Relaxed structures from a DFT study of these cases:
- a regular Si-Si bond with added F near the interface of nitrided SiO2 on Si(001)
- a regular Si-Si bond near the interface of nitrided SiO2 on Si(001)

They can include metastable forms and reference structures, such as a clean host or a free molecule. Learned potentials proposed many of the starting structures, and made any amorphous part.

A periodic cell (FH5N9O79Si169, charge -1), relaxed in HSE06:
263
Lattice="12.1738 0 0 0 12.1738 0 0.1774 0.0424 29.7856" pbc="T T T"
O 0.738 5.754 0.155
O 4.876 9.837 0.182
O 7.218 2.593 0.331
Si 10.702 11.734 0.343
Si 1.614 0.298 0.377
Si 8.765 3.049 0.574
Si 4.023 5.376 0.576
Si 10.77 7.885 0.615
Si 6.369 10.365 0.621
Si 5.783 1.916 0.677
O 1.288 3.4 0.662
Si 8.499 6.991 0.748
Si 3.426 9.275 0.728
Si 0.073 6.339 1.575
Si 9.796 1.262 1.75
Si 1.412 2.204 1.771
Si 10.945 9.884 1.818
Si 4.859 3.662 1.919
Si 8.616 4.962 1.905
Si 3.756 7.29 1.888
Si 7.353 8.643 1.913
Si 6.105 0.036 2.011
Si 2.424 10.935 1.966
Si 11.645 1.84 3.118
Si 10.565 5.44 3.103
Si 1.84 6.756 3.136
Si 8.03 0.614 3.226
Si 6.742 4.322 3.212
Si 3.084 2.966 3.266
Si 5.561 7.916 3.25
Si 9.17 9.286 3.252
Si 0.602 10.303 3.251
Si 4.242 11.64 3.306
Si 0.042 0.023 4.539
Si 7.385 2.472 4.542
Si 11.062 3.649 4.534
Si 2.435 4.883 4.494
Si 9.862 7.329 4.45
Si 6.153 6.105 4.609
Si 1.256 8.508 4.594
Si 4.903 9.759 4.573
Si 3.706 1.242 4.699
Si 8.583 11.026 4.668
Si 9.213 3.078 5.897
Si 0.67 4.276 5.921
Si 4.276 5.486 5.887
Si 8.034 6.721 5.872
Si 11.607 7.917 5.925
Si 3.093 9.132 5.931
Si 6.728 10.377 5.944
Si 1.842 0.618 5.961
Si 5.581 1.857 5.955
Si 10.435 11.61 5.966
Si 6.15 0.021 7.31
Si 9.813 1.266 7.29
Si 1.269 2.466 7.299
Si 4.923 3.687 7.278
Si 8.608 4.907 7.265
Si 0.054 6.099 7.281
Si 3.7 7.301 7.279
Si 7.383 8.531 7.256
Si 11.027 9.75 7.29
Si 2.481 10.954 7.289
Si 7.993 0.625 8.639
Si 3.103 3.067 8.648
Si 6.759 4.308 8.62
Si 10.416 5.51 8.649
Si 1.88 6.702 8.649
Si 5.547 7.911 8.617
Si 9.191 9.145 8.637
Si 4.309 11.579 8.64
Si 11.626 1.867 8.66
Si 0.678 10.335 8.658
Si 3.697 1.23 9.989
Si 7.378 2.466 9.961
Si 11.037 3.701 10.008
Si 2.517 4.898 10.026
Si 6.156 6.116 10.015
Si 9.794 7.329 10.018
Si 1.271 8.511 10.029
Si 4.917 9.735 9.982
Si 8.59 10.966 9.995
Si 0.072 12.184 9.978
Si 5.541 1.852 11.295
Si 9.201 3.089 11.323
Si 6.745 10.348 11.327
Si 10.434 11.568 11.33
Si 1.883 0.605 11.358
Si 0.693 4.282 11.379
Si 4.34 5.532 11.404
Si 7.977 6.705 11.389
Si 11.612 7.928 11.396
Si 3.1 9.124 11.378
Si 6.115 0.017 12.633
Si 9.845 1.253 12.618
Si 1.32 2.44 12.713
Si 5.011 3.671 12.683
Si 8.581 4.863 12.745
Si 12.224 6.092 12.746
Si 7.346 8.541 12.723
Si 11.011 9.773 12.748
Si 2.439 10.936 12.731
Si 3.722 7.357 12.811
Si 7.975 0.69 13.872
Si 11.652 1.818 14.032
Si 3.206 3.05 14.007
Si 4.291 11.558 14.01
Si 6.8 4.188 14.136
Si 10.421 5.41 14.108
Si 1.841 6.735 14.127
Si 9.164 9.167 14.069
Si 5.578 7.969 14.181
Si 0.627 10.363 14.176
Si 2.55 4.853 15.347
Si 8.533 11.105 15.264
Si 3.794 1.218 15.361
Si 7.587 2.377 15.443
Si 9.79 7.284 15.356
Si 12.184 0.049 15.511
Si 11.055 3.575 15.47
Si 6.18 6.029 15.466
Si 4.972 9.882 15.524
Si 1.187 8.525 15.575
Si 5.823 1.297 16.562
Si 10.092 12.155 16.648
Si 1.882 0.922 16.7
Si 0.897 3.873 16.664
Si 4.19 5.835 16.703
Si 7.926 6.967 16.701
Si 6.633 11.222 16.653
Si 3.196 8.902 16.78
Si 9.625 2.413 16.943
Si 11.377 8.083 16.857
H 10.798 9.455 16.903
O 3.727 7.373 16.998
O 7.238 8.477 16.996
O 1.478 2.43 17.205
H 5.587 1.789 17.947
O 0.727 4.879 17.937
O 2.317 12.158 17.98
F 10.852 2.251 18.106
O 8.698 3.329 18.055
O 4.238 5.192 18.208
N 9.956 11.315 18.208
N 7.189 10.802 18.321
N 3.013 9.506 18.422
O 0.418 10.456 18.376
Si 7.039 9.099 18.494
Si 1.951 10.808 18.794
Si 8.396 6.659 18.99
O 5.566 8.75 19.024
Si 8.477 11.678 19.054
Si 11.178 7.464 19.211
Si 11.186 10.572 19.175
O 8.201 1.106 19.263
O 8.107 8.248 19.392
Si 8.292 2.722 19.489
Si 0.829 5.221 19.506
O 7.164 5.774 19.53
N 9.944 6.202 19.641
Si 4.066 8.756 19.587
Si 3.797 5.614 19.713
O 0.415 6.789 19.686
O 3.693 7.216 19.923
O 6.825 3.237 20.003
N 10.95 9.011 20.03
O 2.332 4.998 20.055
O 11.879 4.354 20.282
O 1.976 11.055 20.393
O 11.336 11.688 20.363
Si 6.519 4.726 20.564
O 8.751 11.162 20.575
Si 10.353 4.793 20.663
O 4.927 4.971 20.682
N 9.352 3.32 20.763
O 4.032 9.623 20.965
Si 10.077 11.683 21.378
Si 2.905 10.582 21.622
Si 10.712 9.029 21.759
O 9.819 0.907 22.048
O 7.308 5.026 21.953
O 10.479 5.335 22.215
O 9.408 8.206 22.242
Si 9.297 2.407 22.262
O 3.468 11.933 22.307
O 10.456 10.51 22.397
O 12.01 8.495 22.577
O 2.137 9.723 22.745
O 7.846 2.233 23.017
O 5.834 0.512 23.078
O 10.37 3.006 23.302
Si 7.029 5.669 23.399
Si 10.969 4.485 23.502
O 5.432 5.573 23.485
Si 4.302 0.31 23.557
O 0.403 4.442 23.62
O 7.436 7.225 23.573
Si 0.917 9.129 23.597
Si 8.74 8.185 23.723
Si 6.98 1.238 23.968
O 2.88 5.262 24.012
O 3.836 1.756 24.16
O 8.374 9.661 24.314
O 7.756 4.785 24.55
O 7.901 0.084 24.578
Si 4.354 5.444 24.643
O 1.383 7.936 24.586
O 0.354 10.299 24.552
Si 1.555 4.657 24.716
H 9.675 7.566 24.655
O 4.17 11.391 24.746
O 10.34 5.031 24.886
O 10.272 11.455 25.089
O 6.173 1.97 25.213
Si 8.717 11.008 25.157
Si 4.617 2.461 25.424
O 4.644 4.081 25.469
O 4.505 6.785 25.533
O 1.875 3.318 25.556
Si 8.955 4.644 25.633
Si 11.645 10.921 25.734
O 1.091 5.675 25.859
O 5.35 9.388 25.92
Si 0.874 7.245 25.954
O 11.479 7.429 26.248
Si 4.356 10.659 26.155
O 9.044 3.156 26.269
Si 5.248 7.862 26.488
O 0.327 12.051 26.5
O 2.976 10.017 26.728
O 8.357 10.785 26.717
O 8.702 5.661 26.842
O 6.718 7.359 26.846
N 3.773 2.061 26.898
O 11.245 9.871 26.888
Si 2.286 2.943 27.077
O 1.675 7.811 27.223
O 9.198 8.198 27.265
Si 10.795 8.403 27.33
O 4.838 11.762 27.257
O 10.798 1.516 27.489
Si 8.139 7.006 27.501
Si 9.392 2.283 27.595
O 1.154 2.017 27.719
Si 2.851 8.751 27.739
Si 12.235 0.852 27.767
H 7.27 1.358 27.792
O 4.27 7.957 27.777
N 8.234 1.062 27.865
Si 4.205 0.866 28.052
O 2.328 4.238 28.072
Si 8.445 11.563 28.133
O 11.321 8.107 28.813
O 9.531 3.32 28.851
O 9.867 11.349 28.904
O 2.947 0.443 28.983
O 5.341 1.496 29.017
O 7.309 10.864 29.047
O 7.959 6.775 29.075
H 5.101 5.619 29.197
O 2.561 9.193 29.25
N 0.211 0.124 29.352
Si 2.083 4.69 29.627

A periodic cell (FH5N9O79Si169, charge -1), relaxed in r2SCAN:
263
Lattice="12.1738 0 0 0 12.1738 0 0.1774 0.0424 29.7856" pbc="T T T"
O 0.741 5.764 0.123
O 4.86 9.85 0.158
O 7.212 2.594 0.288
Si 10.694 11.723 0.333
Si 1.612 0.291 0.371
Si 8.761 3.05 0.55
Si 4.03 5.388 0.545
O 1.292 3.402 0.625
Si 10.769 7.88 0.593
Si 6.358 10.368 0.606
Si 5.78 1.919 0.661
Si 8.488 7.001 0.725
Si 3.415 9.283 0.721
Si 0.072 6.336 1.555
Si 9.788 1.263 1.728
Si 1.41 2.212 1.747
Si 10.948 9.876 1.802
Si 4.851 3.67 1.895
Si 8.608 4.966 1.875
Si 3.754 7.294 1.871
Si 7.349 8.65 1.897
Si 6.1 0.041 1.995
Si 2.42 10.94 1.967
Si 11.639 1.845 3.096
Si 10.556 5.437 3.082
Si 1.835 6.757 3.119
Si 8.022 0.622 3.211
Si 3.078 2.978 3.248
Si 6.734 4.333 3.188
Si 5.557 7.928 3.235
Si 9.17 9.287 3.236
Si 0.594 10.307 3.246
Si 4.24 11.649 3.3
Si 9.855 7.324 4.434
Si 0.032 0.033 4.529
Si 7.372 2.485 4.522
Si 11.053 3.651 4.52
Si 2.428 4.889 4.487
Si 6.147 6.117 4.593
Si 1.249 8.507 4.585
Si 4.898 9.764 4.568
Si 8.58 11.03 4.647
Si 3.7 1.256 4.687
Si 1.835 0.625 5.949
Si 5.578 1.867 5.945
Si 9.197 3.086 5.881
Si 0.66 4.278 5.915
Si 4.27 5.508 5.876
Si 8.026 6.728 5.865
Si 11.592 7.916 5.91
Si 3.081 9.146 5.925
Si 6.73 10.384 5.93
Si 10.423 11.614 5.955
Si 6.146 0.024 7.295
Si 9.796 1.278 7.274
Si 1.264 2.473 7.3
Si 4.922 3.71 7.262
Si 8.601 4.914 7.261
Si 0.043 6.105 7.277
Si 3.684 7.314 7.283
Si 7.369 8.536 7.253
Si 11.011 9.747 7.274
Si 2.467 10.967 7.283
Si 7.983 0.632 8.63
Si 11.593 1.898 8.647
Si 3.106 3.11 8.635
Si 6.755 4.317 8.623
Si 5.538 7.917 8.623
Si 9.175 9.157 8.632
Si 4.312 11.605 8.642
Si 10.404 5.528 8.651
Si 1.858 6.717 8.658
Si 0.638 10.355 8.655
Si 12.16 0.045 9.966
Si 3.728 1.304 9.973
Si 7.385 2.474 9.963
Si 11.037 3.725 10.011
Si 2.501 4.915 10.03
Si 6.146 6.122 10.024
Si 9.778 7.345 10.023
Si 1.244 8.519 10.04
Si 4.901 9.731 9.992
Si 8.562 10.971 10
F 2.447 11.127 10.164
Si 1.916 0.472 11.264
Si 5.553 1.875 11.303
Si 9.204 3.099 11.324
Si 6.724 10.338 11.332
Si 10.392 11.579 11.342
Si 0.695 4.265 11.397
Si 4.328 5.533 11.412
Si 7.967 6.722 11.401
Si 11.594 7.925 11.41
Si 3.078 9.122 11.424
Si 9.831 1.267 12.637
Si 6.069 12.182 12.633
Si 1.332 2.364 12.654
Si 4.986 3.674 12.693
Si 8.586 4.873 12.747
Si 12.22 6.084 12.754
Si 3.711 7.342 12.832
Si 7.338 8.554 12.753
Si 10.999 9.783 12.763
Si 2.413 10.92 12.833
Si 7.946 0.665 13.858
Si 11.668 1.817 14.028
Si 3.165 3.043 14
Si 6.77 4.255 14.119
Si 10.42 5.412 14.126
Si 9.161 9.187 14.101
Si 4.272 11.56 14.07
Si 1.828 6.721 14.153
Si 5.564 7.973 14.203
Si 0.597 10.346 14.236
Si 8.523 11.137 15.312
Si 3.756 1.242 15.392
Si 7.403 2.362 15.369
Si 2.523 4.827 15.369
Si 9.79 7.286 15.374
Si 12.179 0.058 15.54
Si 11.046 3.559 15.49
Si 6.165 6.047 15.506
Si 1.176 8.506 15.612
Si 4.967 9.88 15.567
Si 5.751 1.289 16.642
Si 1.864 0.921 16.744
Si 9.363 2.415 16.674
Si 0.879 3.864 16.713
Si 4.167 5.814 16.728
Si 7.935 6.971 16.724
Si 6.615 11.228 16.71
Si 10.109 12.185 16.699
Si 3.187 8.884 16.808
Si 11.376 8.057 16.894
O 3.709 7.352 17.049
O 7.264 8.489 17.025
H 10.793 9.426 16.969
O 1.385 2.404 17.302
H 5.59 1.844 18.013
O 0.719 4.886 17.979
O 2.334 12.153 18.015
O 9.017 3.215 18.117
O 4.231 5.16 18.232
N 9.96 11.345 18.254
O 0.418 10.477 18.387
N 7.184 10.801 18.377
Si 7.046 9.096 18.528
N 3.01 9.485 18.455
Si 1.958 10.796 18.819
Si 8.412 6.68 19.019
O 5.573 8.715 19.04
Si 8.475 11.66 19.11
Si 11.193 7.46 19.241
Si 11.2 10.578 19.208
O 8.196 1.088 19.314
O 8.137 8.273 19.427
Si 8.38 2.692 19.514
O 7.143 5.836 19.549
Si 0.84 5.22 19.551
Si 4.074 8.734 19.613
Si 3.808 5.589 19.742
N 9.948 6.198 19.682
O 0.427 6.787 19.745
O 6.904 3.281 19.898
O 3.709 7.191 19.964
O 2.341 4.976 20.096
N 10.973 9.016 20.054
O 11.885 4.34 20.314
O 1.965 11.033 20.42
O 11.343 11.699 20.399
Si 6.544 4.728 20.547
O 8.764 11.143 20.629
Si 10.363 4.795 20.706
O 4.947 4.922 20.691
N 9.395 3.293 20.804
O 4.054 9.623 20.979
Si 10.093 11.667 21.432
Si 2.922 10.579 21.639
Si 10.746 9.01 21.787
O 7.339 4.988 21.942
O 9.831 0.889 22.109
O 9.439 8.18 22.25
Si 9.313 2.394 22.313
O 10.475 5.339 22.254
O 3.478 11.948 22.294
O 10.494 10.488 22.437
O 12.05 8.465 22.587
O 2.173 9.717 22.771
O 7.847 2.237 23.035
O 5.846 0.508 23.081
O 10.381 3.005 23.348
Si 7.049 5.644 23.387
Si 10.986 4.486 23.537
O 5.451 5.534 23.475
O 7.437 7.21 23.542
Si 4.306 0.323 23.552
O 0.421 4.442 23.604
Si 0.954 9.106 23.614
Si 8.749 8.158 23.724
Si 6.988 1.227 23.986
O 2.897 5.241 23.997
O 3.853 1.777 24.145
O 8.394 9.643 24.302
O 7.792 4.775 24.537
O 7.92 0.069 24.569
Si 4.369 5.433 24.637
O 1.44 7.911 24.589
O 0.37 10.269 24.563
Si 1.572 4.642 24.708
H 9.662 7.521 24.666
O 4.151 11.402 24.737
O 10.375 5.032 24.927
O 10.29 11.447 25.083
O 6.182 1.957 25.233
Si 8.736 10.99 25.152
Si 4.625 2.459 25.432
O 1.879 3.294 25.538
O 4.66 4.082 25.486
O 4.505 6.791 25.505
Si 8.972 4.633 25.644
Si 11.664 10.914 25.738
O 1.099 5.653 25.854
O 5.355 9.392 25.883
Si 0.899 7.227 25.953
Si 4.351 10.655 26.14
O 9.045 3.131 26.245
O 11.501 7.443 26.212
Si 5.258 7.866 26.46
O 0.357 12.051 26.485
O 2.971 10.002 26.705
O 8.365 10.756 26.705
O 6.737 7.358 26.784
N 3.766 2.043 26.889
O 8.705 5.642 26.855
O 11.259 9.878 26.903
Si 2.284 2.934 27.068
O 1.695 7.777 27.231
O 9.213 8.19 27.235
O 4.846 11.747 27.246
Si 10.81 8.398 27.314
O 10.791 1.481 27.463
Si 8.142 7.008 27.481
Si 9.389 2.259 27.578
O 1.143 2.026 27.722
Si 2.862 8.742 27.733
Si 12.239 0.842 27.759
N 8.227 1.042 27.844
H 7.26 1.343 27.8
O 4.294 7.964 27.762
Si 4.204 0.848 28.044
O 2.336 4.247 28.039
Si 8.439 11.545 28.12
O 9.534 3.309 28.822
O 11.342 8.077 28.789
O 9.861 11.325 28.891
O 2.939 0.419 28.962
O 5.343 1.485 28.999
O 7.288 10.851 29.017
O 7.927 6.803 29.053
H 5.109 5.626 29.164
O 2.554 9.196 29.236
N 0.208 0.109 29.34
Si 2.09 4.7 29.599

A periodic cell (FH5N9O79Si169, charge -1), relaxed in r2SCAN:
263
Lattice="12.1738 0 0 0 12.1738 0 0.1774 0.0424 29.7856" pbc="T T T"
O 0.742 5.761 0.126
O 4.862 9.849 0.156
O 7.216 2.591 0.288
Si 10.696 11.717 0.334
Si 1.613 0.286 0.371
Si 4.032 5.38 0.548
Si 8.765 3.045 0.552
O 1.29 3.398 0.628
Si 10.764 7.872 0.592
Si 6.361 10.363 0.605
Si 5.784 1.914 0.663
Si 8.482 6.994 0.724
Si 3.417 9.281 0.718
Si 0.07 6.333 1.557
Si 9.792 1.256 1.73
Si 1.411 2.207 1.749
Si 10.944 9.868 1.801
Si 4.853 3.662 1.898
Si 8.605 4.962 1.877
Si 3.755 7.292 1.866
Si 7.347 8.643 1.899
Si 6.11 0.035 1.994
Si 2.421 10.934 1.966
Si 11.642 1.839 3.099
Si 10.552 5.435 3.084
Si 1.839 6.757 3.116
Si 8.03 0.615 3.215
Si 3.079 2.969 3.249
Si 6.735 4.321 3.194
Si 5.554 7.92 3.237
Si 9.166 9.28 3.24
Si 0.593 10.297 3.241
Si 4.247 11.644 3.293
Si 9.855 7.323 4.443
Si 0.031 0.018 4.524
Si 7.379 2.473 4.53
Si 11.046 3.649 4.518
Si 2.432 4.889 4.479
Si 6.143 6.108 4.593
Si 1.251 8.504 4.586
Si 4.898 9.762 4.566
Si 3.707 1.244 4.684
Si 8.583 11.022 4.654
Si 1.836 0.618 5.935
Si 5.577 1.867 5.949
Si 9.203 3.071 5.892
Si 0.66 4.279 5.894
Si 4.275 5.484 5.88
Si 8.021 6.721 5.863
Si 11.601 7.909 5.92
Si 3.086 9.141 5.927
Si 6.726 10.379 5.935
Si 10.424 11.616 5.961
Si 6.14 0.021 7.302
Si 9.815 1.271 7.296
Si 1.26 2.468 7.255
Si 4.907 3.687 7.282
Si 8.599 4.91 7.257
Si 0.05 6.095 7.283
Si 3.694 7.305 7.269
Si 7.374 8.533 7.254
Si 11.016 9.749 7.279
Si 2.465 10.961 7.291
Si 7.982 0.631 8.629
Si 6.751 4.311 8.613
Si 10.394 5.529 8.646
Si 5.539 7.908 8.618
Si 9.179 9.158 8.637
Si 4.309 11.568 8.64
Si 11.636 1.883 8.672
Si 3.077 3.062 8.657
Si 1.88 6.718 8.65
Si 0.658 10.328 8.66
Si 3.706 1.213 9.988
F 1.26 2.481 10.008
Si 7.363 2.468 9.961
Si 10.995 3.728 10.006
Si 2.528 4.93 10.027
Si 6.162 6.12 10.021
Si 9.791 7.348 10.022
Si 1.26 8.514 10.039
Si 4.897 9.724 9.988
Si 8.565 10.974 9.998
Si 12.216 12.162 9.981
Si 5.535 1.844 11.297
Si 9.176 3.104 11.323
Si 6.724 10.344 11.331
Si 10.411 11.56 11.338
Si 1.862 0.614 11.362
Si 0.691 4.265 11.365
Si 4.339 5.554 11.407
Si 7.978 6.724 11.399
Si 11.603 7.931 11.416
Si 3.083 9.124 11.401
Si 9.843 1.267 12.617
Si 6.085 12.181 12.642
Si 4.978 3.671 12.675
Si 12.225 6.082 12.747
Si 7.34 8.555 12.748
Si 2.421 10.945 12.747
Si 1.312 2.442 12.754
Si 8.582 4.876 12.753
Si 3.713 7.358 12.833
Si 10.995 9.778 12.767
Si 7.967 0.66 13.854
Si 3.191 3.058 14.039
Si 4.267 11.555 14.042
Si 11.645 1.816 14.06
Si 6.761 4.251 14.111
Si 10.421 5.423 14.123
Si 1.822 6.738 14.147
Si 9.159 9.182 14.105
Si 5.566 7.983 14.202
Si 0.617 10.353 14.198
Si 8.53 11.134 15.312
Si 3.763 1.227 15.39
Si 7.409 2.36 15.36
Si 2.523 4.851 15.377
Si 9.784 7.285 15.379
Si 12.185 0.046 15.538
Si 11.036 3.575 15.499
Si 6.157 6.046 15.499
Si 1.184 8.524 15.603
Si 4.963 9.888 15.558
Si 5.76 1.281 16.632
Si 1.865 0.921 16.74
Si 9.363 2.415 16.677
Si 0.878 3.871 16.71
Si 4.166 5.828 16.735
Si 7.927 6.969 16.723
Si 6.621 11.224 16.703
Si 10.114 12.179 16.701
Si 3.189 8.896 16.81
Si 11.379 8.066 16.886
O 7.248 8.485 17.025
H 10.791 9.433 16.965
O 3.716 7.367 17.058
O 1.39 2.408 17.287
H 5.595 1.841 18.001
O 0.721 4.884 17.982
O 2.329 12.161 18.018
O 9.009 3.213 18.118
O 4.232 5.17 18.237
N 9.96 11.344 18.256
O 0.418 10.479 18.39
N 7.184 10.798 18.372
Si 7.044 9.094 18.528
N 3.014 9.496 18.458
Si 1.958 10.802 18.822
Si 8.411 6.678 19.016
O 5.574 8.717 19.05
Si 8.473 11.658 19.109
Si 11.194 7.461 19.237
Si 11.199 10.578 19.211
O 8.192 1.086 19.315
O 8.139 8.271 19.421
Si 8.375 2.69 19.516
Si 0.841 5.221 19.554
O 7.145 5.835 19.552
Si 4.072 8.74 19.617
Si 3.808 5.595 19.747
N 9.949 6.197 19.678
O 0.427 6.788 19.743
O 6.9 3.28 19.902
O 3.704 7.197 19.97
O 2.341 4.979 20.099
N 10.972 9.015 20.054
O 11.885 4.34 20.315
O 1.963 11.039 20.423
O 11.341 11.698 20.402
Si 6.543 4.728 20.551
O 8.761 11.141 20.628
Si 10.362 4.795 20.705
O 4.947 4.927 20.695
N 9.393 3.292 20.803
O 4.051 9.628 20.983
Si 10.089 11.665 21.433
Si 2.918 10.584 21.642
Si 10.744 9.007 21.787
O 7.34 4.986 21.945
O 9.826 0.887 22.108
O 9.437 8.177 22.248
Si 9.311 2.394 22.313
O 10.474 5.338 22.254
O 3.475 11.952 22.297
O 10.491 10.486 22.437
O 12.048 8.463 22.587
O 2.169 9.719 22.771
O 7.846 2.238 23.037
O 5.845 0.51 23.082
O 10.382 3.003 23.346
Si 7.049 5.642 23.39
Si 10.986 4.485 23.537
O 5.452 5.53 23.477
O 7.437 7.208 23.544
Si 4.306 0.324 23.555
O 0.421 4.439 23.604
Si 0.952 9.103 23.614
Si 8.748 8.157 23.724
Si 6.987 1.228 23.987
O 2.897 5.237 23.998
O 3.853 1.778 24.149
O 8.394 9.642 24.301
O 7.792 4.773 24.54
O 7.919 0.068 24.568
Si 4.368 5.431 24.639
O 1.44 7.908 24.587
O 0.367 10.264 24.564
Si 1.572 4.638 24.71
H 9.662 7.52 24.665
O 4.153 11.401 24.737
O 10.375 5.03 24.927
O 10.29 11.446 25.082
O 6.183 1.957 25.235
Si 8.736 10.989 25.151
Si 4.625 2.459 25.436
O 1.878 3.291 25.541
O 4.659 4.082 25.491
O 4.502 6.792 25.502
Si 8.973 4.629 25.646
Si 11.662 10.912 25.739
O 1.098 5.651 25.854
O 5.356 9.39 25.883
Si 0.898 7.225 25.951
Si 4.354 10.653 26.14
O 9.048 3.128 26.247
O 11.501 7.442 26.21
Si 5.258 7.864 26.458
O 0.357 12.047 26.485
O 2.972 10 26.703
O 8.366 10.754 26.704
O 6.736 7.351 26.779
N 3.768 2.042 26.892
O 8.707 5.638 26.858
O 11.255 9.876 26.904
Si 2.284 2.931 27.071
O 1.695 7.777 27.229
O 9.211 8.186 27.234
O 4.848 11.745 27.246
Si 10.808 8.394 27.313
O 10.793 1.476 27.464
Si 8.14 7.004 27.48
Si 9.391 2.255 27.58
O 1.145 2.021 27.724
Si 2.862 8.741 27.731
Si 12.24 0.837 27.76
N 8.228 1.039 27.845
H 7.262 1.34 27.805
O 4.294 7.962 27.76
Si 4.205 0.845 28.046
O 2.335 4.244 28.042
Si 8.441 11.54 28.12
O 9.538 3.304 28.824
O 11.338 8.071 28.788
O 9.863 11.321 28.89
O 2.941 0.414 28.963
O 5.346 1.48 29.001
O 7.291 10.844 29.015
O 7.921 6.802 29.052
H 5.109 5.617 29.165
O 2.555 9.195 29.234
N 0.21 0.103 29.34
Si 2.09 4.696 29.603
